Relaxed surfaces of CrGe3Sn3Te7 (R3)

Miller indices refer to the conventional cell with roughly a = 11.4 Å, c = 10.7 Å. A slab's termination, or an adsorbate's site, needn't be the most stable one. Unless it was free, the lattice is the bulk crystal's, which may come from another functional.

A (01-12) slab (2 Cr, 6 Ge, 6 Sn and 14 Te atoms, net moment 8 μB), relaxed in r2SCAN with the first 11 atoms held:
28
Lattice="7.4919 0 0 0 11.3632 0 0 0 23.5258" pbc="T T F"
Sn 1.524 0.905 10.286
Te 5.25 6.362 10.558
Ge 0.139 4.86 10.874
Te 4.068 10.501 11.002
Sn 6.571 8.847 11.634
Te 2.831 3.406 11.892
Sn 5.199 1.612 12.39
Te 1.799 7.277 12.461
Cr 4.102 5.682 13.104
Te 0.436 0 13.249
Ge 2.781 9.701 13.548
Te 3.945 9.198 7.23
Te 3.014 1.604 7.815
Sn 6.142 7.418 7.827
Te 1.552 5.591 8.521
Cr 5.165 11.362 8.513
Te 0.133 9.748 8.827
Ge 3.707 3.838 9.159
Ge 2.601 8.059 9.397
Te 6.476 2.439 9.653
Te 6.746 4.209 13.878
Ge 1.712 2.702 14.352
Te 5.324 8.151 14.468
Sn 0.391 6.722 15.005
Te 4.235 0.677 15.267
Ge 6.494 10.483 15.473
Te 3.157 4.833 15.555
Sn 5.406 3.156 16.33

A (01-12) slab (2 Cr, 6 Ge, 6 Sn and 14 Te atoms, net moment 8 μB), relaxed in r2SCAN with the first 14 atoms held:
28
Lattice="7.4919 0 0 0 11.3632 0 0 0 23.5258" pbc="T T F"
Te 3.945 9.198 5.98
Te 3.014 1.604 6.565
Sn 6.142 7.418 6.577
Te 1.552 5.591 7.271
Cr 5.165 11.362 7.263
Te 0.133 9.748 7.577
Ge 3.707 3.838 7.909
Ge 2.601 8.059 8.147
Te 6.476 2.439 8.403
Sn 1.524 0.905 9.036
Te 5.25 6.362 9.308
Ge 0.139 4.86 9.624
Te 4.068 10.501 9.752
Sn 6.571 8.847 10.384
Te 2.857 3.338 10.625
Sn 5.333 1.521 11.068
Te 1.756 7.218 11.247
Cr 4.126 5.682 11.859
Te 0.454 11.297 11.983
Ge 2.851 9.705 12.176
Te 6.745 4.165 12.619
Ge 1.739 2.666 13.085
Te 5.308 8.128 13.213
Sn 0.36 6.668 13.781
Te 4.24 0.635 13.98
Ge 6.493 10.449 14.22
Te 3.16 4.794 14.289
Sn 5.406 3.101 15.06

A (01-12) slab (2 Cr, 6 Ge, 6 Sn and 14 Te atoms, net moment 8 μB), relaxed in r2SCAN with the first 14 atoms held:
28
Lattice="7.4919 0 0 0 11.3632 0 0 0 23.5258" pbc="T T F"
Sn 5.406 3.156 5.946
Te 3.157 4.833 6.721
Ge 6.494 10.483 6.803
Te 4.235 0.677 7.009
Sn 0.391 6.722 7.271
Te 5.324 8.151 7.808
Ge 1.712 2.702 7.924
Te 6.746 4.209 8.398
Ge 2.781 9.701 8.727
Te 0.436 0 9.027
Cr 4.102 5.682 9.172
Te 1.799 7.277 9.815
Sn 5.199 1.612 9.885
Te 2.831 3.406 10.384
Sn 6.586 8.962 10.566
Te 3.967 10.515 11.068
Ge 0.286 4.842 11.621
Te 5.27 6.435 11.751
Sn 1.461 0.905 12.061
Te 6.446 2.463 12.672
Ge 2.876 7.866 12.775
Ge 3.765 3.778 13.118
Te 0.037 9.869 13.408
Cr 5.138 11.329 13.711
Te 1.673 5.595 13.875
Te 3.012 1.583 14.469
Sn 6.212 7.485 14.464
Te 3.922 9.157 14.986

A (01-12) slab with H added as an adsorbate (2 Cr, 6 Ge, 1 H, 6 Sn and 14 Te atoms, net moment 7 μB), relaxed in r2SCAN with the first 14 atoms held:
29
Lattice="7.4919 0 0 0 11.3632 0 0 0 23.5258" pbc="T T F"
Te 3.945 9.198 5.98
Te 3.014 1.604 6.565
Sn 6.142 7.418 6.577
Te 1.552 5.591 7.271
Cr 5.165 11.362 7.263
Te 0.133 9.748 7.577
Ge 3.707 3.838 7.909
Ge 2.601 8.059 8.147
Te 6.476 2.439 8.403
Sn 1.524 0.905 9.036
Te 5.25 6.362 9.308
Ge 0.139 4.86 9.624
Te 4.068 10.501 9.752
Sn 6.571 8.847 10.384
Te 2.853 3.394 10.617
Sn 5.369 1.511 11.087
Te 1.733 7.208 11.193
Cr 4.077 5.72 11.843
Te 0.401 0.055 12.023
Ge 3.036 9.546 12.208
Te 6.651 4.138 12.576
Ge 1.686 2.644 13.033
Te 5.156 7.927 13.026
Sn 0.501 6.525 13.775
Te 4.122 0.719 13.999
Te 3.029 4.895 14.218
Ge 6.677 11.216 14.478
H 7.057 1.438 14.903
Sn 5.476 3.011 15.053

A (01-12) slab with H added as an adsorbate (2 Cr, 6 Ge, 1 H, 6 Sn and 14 Te atoms, net moment 7 μB), relaxed in r2SCAN with the first 14 atoms held:
29
Lattice="7.4919 0 0 0 11.3632 0 0 0 23.5258" pbc="T T F"
Te 3.945 9.198 5.98
Te 3.014 1.604 6.565
Sn 6.142 7.418 6.577
Te 1.552 5.591 7.271
Cr 5.165 11.362 7.263
Te 0.133 9.748 7.577
Ge 3.707 3.838 7.909
Ge 2.601 8.059 8.147
Te 6.476 2.439 8.403
Sn 1.524 0.905 9.036
Te 5.25 6.362 9.308
Ge 0.139 4.86 9.624
Te 4.068 10.501 9.752
Sn 6.571 8.847 10.384
Te 2.852 3.387 10.621
Sn 5.367 1.534 11.053
Te 1.774 7.196 11.206
Cr 4.103 5.708 11.882
Te 0.378 0.007 12.041
Ge 3.054 9.54 12.218
Te 6.507 4.233 12.55
Te 5.153 7.945 13.036
Ge 1.896 2.605 13.149
Sn 0.479 6.537 13.763
Te 4.063 0.831 13.992
Te 2.997 4.912 14.253
Ge 6.859 0.681 14.385
Sn 5.567 3.09 15.099
H 6.868 10.69 15.156

A (01-12) slab with H added as an adsorbate (2 Cr, 6 Ge, 1 H, 6 Sn and 14 Te atoms, net moment 7 μB), relaxed in r2SCAN with the first 14 atoms held:
29
Lattice="7.4919 0 0 0 11.3632 0 0 0 23.5258" pbc="T T F"
Sn 5.406 3.156 5.946
Te 3.157 4.833 6.721
Ge 6.494 10.483 6.803
Te 4.235 0.677 7.009
Sn 0.391 6.722 7.271
Te 5.324 8.151 7.808
Ge 1.712 2.702 7.924
Te 6.746 4.209 8.398
Ge 2.781 9.701 8.727
Te 0.436 0 9.027
Cr 4.102 5.682 9.172
Te 1.799 7.277 9.815
Sn 5.199 1.612 9.885
Te 2.831 3.406 10.384
Sn 6.594 8.956 10.574
Te 3.989 10.519 11.085
Ge 0.246 4.802 11.634
Te 5.258 6.421 11.749
Sn 1.438 0.91 12.054
Te 6.433 2.457 12.669
Ge 2.847 7.83 12.771
Ge 3.744 3.759 13.128
Te 0.002 9.863 13.382
Cr 5.119 11.302 13.747
Te 1.651 5.568 13.883
Te 2.996 1.543 14.444
Sn 6.188 7.49 14.467
Te 3.888 9.152 14.957
H 5.695 0.318 15.193

A (01-12) slab (2 Cr, 6 Ge, 6 Sn and 14 Te atoms, net moment 8 μB), relaxed in r2SCAN with the first 14 atoms held:
28
Lattice="7.4919 0 0 0 11.3632 0 0 0 23.5258" pbc="T T F"
Te 3.945 9.198 5.98
Te 3.014 1.604 6.565
Sn 6.142 7.418 6.577
Te 1.552 5.591 7.271
Cr 5.165 11.362 7.263
Te 0.133 9.748 7.577
Ge 3.707 3.838 7.909
Ge 2.601 8.059 8.147
Te 6.476 2.439 8.403
Sn 1.524 0.905 9.036
Te 5.25 6.362 9.308
Ge 0.139 4.86 9.624
Te 4.068 10.501 9.752
Sn 6.571 8.847 10.384
Te 2.826 3.321 10.612
Sn 5.339 1.537 11.052
Te 1.785 7.206 11.27
Cr 4.148 5.672 11.896
Te 0.437 11.323 12.008
Ge 2.888 9.686 12.183
Te 6.645 4.219 12.589
Ge 1.805 2.59 13.081
Te 5.308 8.222 13.252
Sn 0.353 6.655 13.784
Te 4.137 0.726 13.973
Ge 6.441 10.549 14.228
Te 3.104 4.82 14.306
Sn 5.375 3.159 15.052
